Hexagonal KTlIn2C2 from first principles

KTlIn2C2 was modelled from NaTlIn2C2 (P-6m2; itself a randomly generated crystal) by replacing Na by K.

Structure relaxed by PBEsol in our DFT code. Relaxed separately: the machine-learned potential PET-MAD-S 1.6, r2SCAN (our DFT code) and PBE (GPAW).

Computing times, on virtual CPUs of a shared Intel Xeon (Granite Rapids) server
Method | k-points | One run
PBEsol (our DFT code) | 11×11×4 | 44 s on 1 CPU
PBE (GPAW) | 11×11×4 | not given
r2SCAN (our DFT code) | 11×11×4 | 33 s on 1 CPU
PET-MAD-S 1.6 | n/a | under 1 s on 1 CPU
One run is the wall time to compute the 6-atom cell from scratch, at fixed geometry with those k-points, plus any analysis of its bands, orbitals and charges, which differs between methods.

The density of states is a broadened average over interpolated bands, and can be 20% or more from the value at the Fermi level itself. The formation energy's elemental references include diamond-cubic C.

The crystal is hexagonal, P-6m2 (No. 187), with a = 3.747 Å, c = 10.452 Å. Its sites are C 2g (0, 0, 0.2715); K 1f (2/3, 1/3, 1/2); In 2h (1/3, 2/3, 0.2423); Tl 1e (2/3, 1/3, 0).

Property | PBEsol | PET-MAD-S 1.6 | r2SCAN | PBE
Formation energy (eV/atom) | 0.847 | 0.746 | n/a | 0.807
Volume per atom (Å³) | 21.19 | 21.81 | 21.84 | 22.41
Bulk modulus (GPa) | 52 | 49 | n/a | n/a
Density of states at E_F (states/eV per atom) | 0.20 | n/a | 0.19 | 0.22
Shear modulus (GPa) | 26 | 26 | n/a | n/a
Highest phonon at Γ (cm⁻¹) | 503 | 505 | n/a | n/a

It has no band gap in PBEsol.

At 0 K, PBEsol finds no imaginary vibration at the zone centre. In PBEsol it is unstable against its elements.